Relaxed structures from a DFT study of Cu on Ga's site at the Ga core of the 30° Shockley partial in GaAs (F-43m)

They can include metastable forms and reference structures, such as a clean host or a free molecule. Learned potentials proposed many of the starting structures, and made any amorphous part.

The defect in the dipole's cell (As288CuGa287), relaxed in r2SCAN:
576
Lattice="21.4436 -19.6645 0.9696 20.3312 19.6645 -0.8532 0 0 16.0337" pbc="T T T"
As 12.496 9.412 -0.365
Ga 28.723 10.22 -0.289
As 17.197 6.132 -0.183
Ga 26.453 6.944 -0.191
As 19.488 9.396 -0.167
As 26.425 9.392 -0.206
Ga 14.831 10.225 -0.236
Ga 21.802 10.209 -0.158
As 14.854 12.679 -0.224
Ga 24.11 13.478 -0.154
As 21.914 2.849 -0.063
Ga 17.264 3.684 -0.114
Ga 24.215 3.67 -0.081
As 24.152 6.121 -0.145
Ga 19.516 6.944 -0.148
As 21.803 12.663 -0.13
Ga 17.18 13.492 -0.139
As 17.252 15.947 -0.066
As 24.134 15.932 -0.085
Ga 19.573 16.773 -0.031
As 12.972 -0.454 0.143
Ga 15.218 0.417 0.057
Ga 22.039 0.398 0.054
Ga 12.988 -2.914 0.287
Ga 26.851 -2.881 0.255
As 29.297 -6.942 0.403
As 31.66 -3.599 0.403
Ga 10.729 -6.302 0.467
Ga 31.634 -6.078 0.486
As 10.757 -3.893 0.474
As 8.393 -7.01 0.591
Ga 6.096 -2.902 0.714
Ga 34.056 -2.843 0.798
As 6.134 -0.428 0.852
Ga 3.894 0.441 0.954
As 41.193 -0.422 1.078
Ga 38.893 0.409 1.12
As 34.156 -0.374 1.229
As 4.217 2.883 1.196
Ga 6.579 3.686 1.263
As 6.637 6.143 1.367
Ga 34.489 3.763 1.5
As 34.526 6.202 1.536
Ga 8.983 6.931 1.556
Ga 11.334 10.255 1.616
As 11.428 2.81 1.682
As 32.192 2.995 1.69
As 13.69 6.131 1.721
Ga 29.896 7.018 1.695
As 29.888 9.451 1.702
As 9.579 -0.619 1.762
Ga 13.744 3.678 1.799
As 27.617 6.141 1.806
Ga 16.02 6.944 1.806
As 16.004 9.396 1.779
As 22.961 9.389 1.843
Ga 18.326 10.213 1.835
Ga 25.268 10.205 1.808
As 25.262 12.655 1.832
As 18.437 2.856 1.916
As 25.377 2.853 1.93
Ga 20.748 3.671 1.93
Ga 27.666 3.687 1.882
As 20.681 6.122 1.866
Ga 22.991 6.937 1.86
As 18.342 12.667 1.863
Ga 20.658 13.486 1.886
As 30.041 -0.421 2.009
As 20.712 15.942 1.964
Ga 23.024 16.772 1.95
As 16.286 -0.412 2.117
As 23.212 -0.425 2.07
Ga 11.764 0.398 2.076
Ga 18.587 0.409 2.076
Ga 25.505 0.4 2.05
As 18.725 -16.791 2.196
Ga 21.038 -15.96 2.165
As 21.105 -13.504 2.245
As 21.04 -3.687 2.197
Ga 16.412 -2.864 2.218
Ga 23.353 -2.877 2.205
Ga 16.501 -12.661 2.308
Ga 23.426 -12.686 2.257
As 16.502 -10.213 2.333
As 23.449 -10.23 2.288
Ga 18.813 -9.402 2.289
Ga 25.776 -9.419 2.332
As 18.789 -6.95 2.274
As 25.768 -6.962 2.309
Ga 21.102 -6.139 2.26
As 14.118 -3.698 2.307
As 28.053 -3.688 2.296
Ga 30.382 -2.849 2.322
Ga 14.157 -6.151 2.351
Ga 28.097 -6.146 2.379
Ga 9.554 -3.007 2.405
Ga 32.182 0.639 2.362
As 30.452 -10.259 2.483
Ga 11.875 -9.428 2.469
As 11.861 -6.988 2.495
As 32.799 -6.936 2.533
Ga 7.232 -6.201 2.611
Ga 35.146 -6.152 2.74
As 7.249 -3.757 2.664
Ga 7.484 0.414 2.742
As 35.195 -3.694 2.824
Ga 37.548 -2.902 2.919
As 2.824 -0.426 2.962
Ga 0.538 0.418 3.011
As 37.782 -0.44 3.123
Ga 35.501 0.367 3.189
As 7.793 2.826 3.256
As 35.619 2.858 3.443
Ga 10.168 3.587 3.607
As 10.164 6.071 3.594
Ga 33.379 7.002 3.559
As 12.496 9.402 3.649
Ga 31.082 3.85 3.701
As 31.052 6.265 3.687
Ga 12.494 6.931 3.7
Ga 28.731 10.235 3.725
As 14.929 2.855 3.848
As 17.193 6.121 3.828
Ga 26.459 6.953 3.813
As 19.491 9.392 3.843
As 26.43 9.403 3.803
Ga 14.832 10.213 3.77
As 14.852 12.671 3.788
As 21.919 2.853 3.948
As 28.844 2.86 3.862
Ga 17.257 3.671 3.9
Ga 24.219 3.673 3.927
As 24.158 6.126 3.865
Ga 19.513 6.939 3.862
Ga 21.806 10.211 3.851
As 21.817 12.667 3.88
Ga 17.182 13.481 3.87
Ga 24.128 13.488 3.855
As 24.18 15.947 3.924
Ga 28.922 0.379 4.03
As 17.241 15.938 3.955
Ga 19.565 16.767 3.982
As 19.773 -0.417 4.078
As 26.638 -0.429 4.086
Ga 15.062 0.413 4.09
Ga 22.068 0.403 4.067
As 22.182 -16.785 4.161
Ga 17.58 -15.96 4.217
Ga 24.51 -15.955 4.177
As 17.578 -3.687 4.22
As 24.533 -3.695 4.229
Ga 19.88 -2.868 4.192
As 12.736 -0.432 4.199
As 17.641 -13.501 4.292
As 24.584 -13.5 4.264
Ga 19.953 -12.681 4.258
Ga 26.917 -12.687 4.33
As 19.966 -10.225 4.289
Ga 15.351 -9.404 4.349
Ga 22.284 -9.411 4.288
As 15.328 -6.958 4.34
As 22.267 -6.956 4.272
Ga 17.633 -6.138 4.28
Ga 24.589 -6.15 4.298
Ga 12.941 -2.879 4.299
Ga 26.854 -2.878 4.266
As 13.05 -10.23 4.437
As 26.952 -10.226 4.351
As 29.302 -6.938 4.41
As 31.662 -3.59 4.406
Ga 29.289 -9.411 4.461
Ga 10.669 -6.133 4.486
Ga 31.638 -6.077 4.501
As 10.636 -3.655 4.498
As 8.382 -6.985 4.605
Ga 6.167 -2.904 4.719
Ga 34.052 -2.867 4.828
As 6.404 -0.439 4.814
Ga 4.073 0.415 4.933
Ga 32.265 0.643 4.863
As 41.16 -0.43 5.11
As 34.392 -0.44 5.227
Ga 38.88 0.412 5.166
As 4.243 2.871 5.197
Ga 6.593 3.675 5.257
As 6.646 6.136 5.364
Ga 34.522 3.763 5.465
As 34.54 6.202 5.536
As 32.241 2.975 5.64
Ga 8.987 6.929 5.558
Ga 11.332 10.253 5.626
As 11.385 2.786 5.714
As 13.678 6.113 5.736
Ga 29.899 7.013 5.71
As 29.89 9.448 5.717
Ga 13.724 3.652 5.817
Ga 27.672 3.685 5.842
As 27.618 6.141 5.811
Ga 16.011 6.934 5.814
As 15.999 9.388 5.787
Ga 18.323 10.208 5.843
Ga 25.265 10.202 5.817
As 25.255 12.65 5.849
As 18.441 2.857 5.924
As 25.382 2.853 5.938
Ga 20.75 3.673 5.938
As 20.681 6.123 5.875
Ga 22.991 6.937 5.867
As 22.959 9.388 5.854
As 18.343 12.663 5.872
Ga 20.659 13.485 5.891
Ga 23.029 16.779 5.946
As 30.266 -0.36 5.996
As 20.717 15.942 5.967
As 16.307 -0.418 6.066
As 23.215 -0.423 6.099
Ga 18.6 0.41 6.053
Ga 25.511 0.401 6.08
As 18.721 -16.788 6.204
Ga 21.035 -15.956 6.176
As 21.043 -3.685 6.21
Ga 16.412 -2.869 6.213
Ga 23.356 -2.876 6.213
As 21.104 -13.499 6.255
Ga 16.512 -12.658 6.311
Ga 23.424 -12.677 6.267
As 16.507 -10.21 6.344
As 23.452 -10.221 6.296
Ga 18.816 -9.4 6.299
Ga 25.78 -9.409 6.343
As 25.779 -6.95 6.317
As 18.79 -6.948 6.288
Ga 14.162 -6.155 6.345
Ga 21.103 -6.138 6.271
As 14.12 -3.704 6.285
As 28.082 -3.666 6.297
Ga 30.416 -2.809 6.342
Ga 11.626 0.387 6.272
Ga 11.875 -9.433 6.438
As 11.864 -6.994 6.435
Ga 28.111 -6.131 6.389
As 30.452 -10.262 6.491
As 32.794 -6.938 6.547
Ga 7.225 -6.211 6.636
Ga 9.521 -3.005 6.625
As 7.224 -3.772 6.715
Ga 35.144 -6.17 6.76
As 35.187 -3.714 6.836
Ga 37.537 -2.904 6.942
As 2.855 -0.418 6.912
Ga 7.344 0.434 6.943
Ga 0.559 0.417 6.991
As 37.753 -0.437 7.17
Ga 35.489 0.439 7.237
As 9.513 -0.612 7.253
As 7.755 2.852 7.285
As 35.624 2.898 7.447
Ga 10.146 3.605 7.63
Ga 31.081 3.76 7.65
As 10.154 6.082 7.606
Ga 33.381 7.014 7.553
As 31.077 6.202 7.681
Ga 12.488 6.937 7.709
As 12.494 9.406 7.659
Ga 28.723 10.221 7.736
As 17.195 6.134 7.838
Ga 26.453 6.943 7.818
As 26.425 9.391 7.812
Ga 14.831 10.213 7.778
As 14.854 12.665 7.803
As 14.949 2.854 7.856
As 28.827 2.884 7.86
Ga 17.262 3.685 7.905
Ga 24.217 3.671 7.93
As 24.152 6.122 7.874
Ga 19.514 6.945 7.87
As 19.486 9.396 7.854
Ga 21.8 10.21 7.86
As 21.802 12.663 7.892
Ga 17.18 13.487 7.875
Ga 24.109 13.478 7.865
As 24.134 15.932 7.938
Ga 29.038 0.438 7.973
As 21.916 2.85 7.956
As 17.247 15.943 7.967
Ga 19.571 16.77 7.989
As 19.737 -0.414 8.093
As 26.738 -0.419 8.075
Ga 15.215 0.417 8.074
Ga 22.043 0.399 8.082
As 22.187 -16.786 8.166
Ga 17.6 -15.953 8.233
Ga 24.517 -15.958 8.178
As 17.565 -3.681 8.23
As 24.546 -3.685 8.232
Ga 19.871 -2.865 8.2
As 12.969 -0.454 8.16
As 17.646 -13.496 8.301
As 24.586 -13.502 8.265
Ga 19.957 -12.678 8.269
Ga 26.921 -12.698 8.332
As 19.972 -10.222 8.298
Ga 22.289 -9.407 8.298
As 22.275 -6.952 8.28
Ga 17.623 -6.134 8.289
Ga 24.597 -6.142 8.305
Ga 12.987 -2.914 8.305
Ga 26.871 -2.877 8.267
As 13.03 -10.206 8.442
As 26.951 -10.234 8.357
Ga 15.342 -9.401 8.356
As 15.315 -6.951 8.35
As 29.297 -6.943 8.421
As 31.644 -3.601 8.429
Ga 29.286 -9.416 8.47
Ga 10.728 -6.301 8.486
Ga 31.633 -6.087 8.525
As 10.757 -3.893 8.492
As 8.393 -7.009 8.615
Ga 6.096 -2.901 8.735
Ga 34.04 -2.946 8.874
As 6.134 -0.427 8.873
Ga 3.893 0.44 8.979
As 41.195 -0.427 9.119
As 34.304 -0.454 9.197
Ga 38.896 0.405 9.195
As 4.216 2.882 9.216
Ga 6.578 3.686 9.281
As 6.635 6.142 9.384
Ga 34.549 3.778 9.483
As 34.535 6.212 9.536
Ga 32.234 0.632 9.611
Ga 8.981 6.931 9.574
Ga 11.328 10.266 9.636
As 11.427 2.811 9.7
As 32.233 3.024 9.68
As 13.689 6.133 9.741
Ga 29.912 6.99 9.701
As 29.896 9.43 9.718
As 9.579 -0.619 9.78
Ga 13.743 3.68 9.817
As 27.622 6.143 9.817
Ga 16.016 6.953 9.826
As 15.997 9.406 9.803
Ga 25.266 10.205 9.824
As 18.435 2.857 9.933
As 25.382 2.851 9.941
Ga 20.746 3.674 9.946
Ga 27.664 3.694 9.862
As 20.679 6.124 9.884
Ga 22.989 6.94 9.876
As 22.959 9.391 9.861
Ga 18.32 10.22 9.854
As 18.331 12.673 9.887
As 25.261 12.654 9.851
Ga 20.649 13.487 9.905
As 20.702 15.942 9.987
Ga 23.016 16.771 9.97
As 16.282 -0.413 10.134
As 23.245 -0.42 10.086
As 30.148 -0.441 10.075
Ga 11.763 0.399 10.093
Ga 18.581 0.41 10.093
Ga 25.552 0.4 10.061
As 18.727 -16.791 10.22
Ga 21.041 -15.96 10.188
As 21.049 -3.683 10.212
Ga 16.411 -2.865 10.235
Ga 23.364 -2.874 10.217
As 21.106 -13.503 10.264
Ga 16.515 -12.657 10.32
Ga 23.427 -12.685 10.275
As 16.506 -10.21 10.347
As 23.45 -10.228 10.305
Ga 18.817 -9.399 10.304
As 25.77 -6.958 10.324
As 18.793 -6.947 10.29
Ga 21.107 -6.136 10.275
As 14.118 -3.7 10.323
As 28.061 -3.68 10.304
Ga 25.776 -9.416 10.35
Ga 14.157 -6.153 10.367
Ga 28.099 -6.143 10.402
Ga 9.554 -3.007 10.423
Ga 30.419 -2.921 10.429
As 30.449 -10.261 10.503
Ga 11.876 -9.434 10.481
As 11.862 -6.993 10.511
As 32.797 -6.931 10.564
Ga 7.231 -6.2 10.631
As 7.25 -3.756 10.684
Ga 35.142 -6.104 10.75
Ga 7.487 0.416 10.76
As 35.116 -3.681 10.928
Ga 37.454 -2.93 10.928
As 2.821 -0.427 10.988
Ga 0.533 0.414 11.047
As 37.687 -0.444 11.157
Ga 35.418 0.46 11.295
As 7.794 2.828 11.274
As 35.619 2.92 11.471
Ga 10.169 3.591 11.625
As 10.164 6.074 11.611
Ga 33.39 6.994 11.571
Ga 31.044 3.792 11.711
As 31.072 6.219 11.696
Ga 12.493 6.941 11.718
As 12.494 9.412 11.667
Ga 28.734 10.227 11.736
As 17.19 6.127 11.845
Ga 26.458 6.953 11.826
As 26.431 9.402 11.817
Ga 14.823 10.246 11.792
As 14.828 12.701 11.816
As 14.928 2.856 11.865
As 28.806 2.885 11.88
Ga 17.255 3.675 11.916
Ga 24.218 3.674 11.937
As 24.157 6.126 11.878
Ga 19.51 6.943 11.879
As 19.486 9.397 11.86
Ga 21.802 10.213 11.868
As 21.812 12.668 11.897
Ga 17.157 13.502 11.888
Ga 24.124 13.487 11.871
As 24.177 15.946 11.941
As 21.92 2.852 11.959
As 17.202 15.957 11.971
Ga 19.529 16.766 11.998
As 19.774 -0.418 12.087
As 26.7 -0.429 12.099
Ga 15.06 0.414 12.107
Ga 22.069 0.402 12.071
Ga 28.98 0.445 12.061
As 22.179 -16.788 12.184
Ga 24.508 -15.957 12.197
Ga 17.6 -15.943 12.244
As 17.58 -3.688 12.236
As 24.54 -3.688 12.244
Ga 19.883 -2.869 12.206
As 12.734 -0.433 12.215
As 17.645 -13.488 12.312
As 24.58 -13.503 12.283
Ga 19.957 -12.674 12.277
Ga 26.912 -12.691 12.347
As 19.969 -10.219 12.307
Ga 22.287 -9.407 12.306
As 22.27 -6.952 12.289
Ga 17.633 -6.139 12.296
Ga 24.594 -6.146 12.315
Ga 12.941 -2.88 12.316
Ga 26.868 -2.888 12.283
As 13.048 -10.237 12.45
As 26.945 -10.233 12.368
Ga 15.351 -9.408 12.364
As 15.328 -6.961 12.355
As 29.293 -6.949 12.428
As 31.727 -3.581 12.427
Ga 29.278 -9.413 12.478
Ga 10.67 -6.137 12.502
Ga 31.61 -6.033 12.516
As 10.637 -3.658 12.515
As 8.384 -6.991 12.619
Ga 6.164 -2.902 12.736
Cu 33.984 -2.885 12.844
As 6.409 -0.439 12.831
Ga 4.08 0.414 12.95
As 41.118 -0.429 13.128
As 34.255 -0.526 13.215
Ga 38.819 0.4 13.195
As 4.246 2.871 13.214
Ga 6.594 3.677 13.274
As 6.647 6.138 13.38
Ga 34.537 3.793 13.515
As 34.534 6.223 13.565
Ga 8.988 6.935 13.574
Ga 11.331 10.28 13.639
Ga 32.262 0.667 13.665
As 11.387 2.788 13.731
As 32.216 3.06 13.713
Ga 29.905 6.996 13.724
As 29.893 9.434 13.724
Ga 13.725 3.656 13.834
As 13.678 6.117 13.752
As 27.615 6.147 13.827
Ga 16.009 6.944 13.831
As 15.994 9.4 13.803
Ga 25.265 10.2 13.833
As 18.441 2.857 13.937
As 25.37 2.851 13.95
Ga 27.65 3.7 13.89
As 20.682 6.123 13.889
Ga 22.991 6.937 13.882
As 22.958 9.388 13.868
Ga 18.319 10.217 13.859
As 25.255 12.648 13.863
As 18.334 12.671 13.884
Ga 20.651 13.488 13.907
Ga 20.751 3.672 13.951
As 20.706 15.944 13.976
Ga 23.021 16.778 13.959
As 16.306 -0.419 14.08
As 23.21 -0.425 14.097
As 30.157 -0.415 14.094
Ga 18.599 0.409 14.064
Ga 25.504 0.398 14.076
As 18.711 -16.795 14.231
Ga 21.027 -15.959 14.197
As 21.043 -3.686 14.225
Ga 16.413 -2.87 14.228
Ga 23.356 -2.877 14.228
As 21.099 -13.502 14.274
Ga 16.513 -12.652 14.335
Ga 23.419 -12.68 14.285
As 23.447 -10.225 14.314
Ga 18.816 -9.398 14.317
As 25.77 -6.956 14.336
As 18.789 -6.947 14.304
Ga 21.103 -6.138 14.287
As 14.12 -3.706 14.301
As 28.062 -3.675 14.327
Ga 30.424 -2.9 14.328
Ga 11.627 0.388 14.29
As 16.505 -10.205 14.363
Ga 25.775 -9.414 14.36
Ga 14.162 -6.157 14.361
Ga 28.101 -6.139 14.402
As 30.455 -10.256 14.506
Ga 11.876 -9.439 14.455
As 11.865 -6.999 14.45
As 32.8 -6.916 14.549
Ga 7.225 -6.213 14.648
Ga 9.522 -3.005 14.64
As 7.225 -3.773 14.728
Ga 35.134 -6.068 14.79
As 35.128 -3.629 14.786
As 2.853 -0.418 14.921
Ga 37.459 -2.914 14.97
Ga 0.556 0.415 14.99
Ga 7.348 0.435 14.959
As 37.645 -0.428 15.184
Ga 35.344 0.464 15.247
As 9.516 -0.612 15.27
As 7.758 2.854 15.301
As 35.602 2.913 15.497
Ga 10.148 3.608 15.646
As 10.156 6.085 15.621
Ga 33.372 7.016 15.593
As 31.061 6.221 15.716
Ga 12.49 6.942 15.725
Ga 31.045 3.786 15.76
As 14.951 2.854 15.871
As 28.798 2.885 15.89
Ga 28.933 0.437 16.038
As 19.735 -0.416 16.103
As 26.66 -0.427 16.091
As 22.187 -16.788 16.18
Ga 24.517 -15.958 16.192
As 17.564 -3.681 16.247
Ga 19.87 -2.866 16.216
Ga 17.583 -15.951 16.253
As 17.64 -13.494 16.323
As 24.586 -13.503 16.281
Ga 19.952 -12.678 16.287
Ga 26.921 -12.698 16.348
As 19.968 -10.223 16.316
Ga 22.285 -9.41 16.316
As 22.269 -6.956 16.298
Ga 17.622 -6.134 16.307
Ga 24.59 -6.148 16.324
As 24.531 -3.693 16.255
As 26.951 -10.234 16.374
Ga 15.34 -9.4 16.377
As 15.314 -6.951 16.368
As 13.028 -10.204 16.464
Ga 29.286 -9.414 16.482
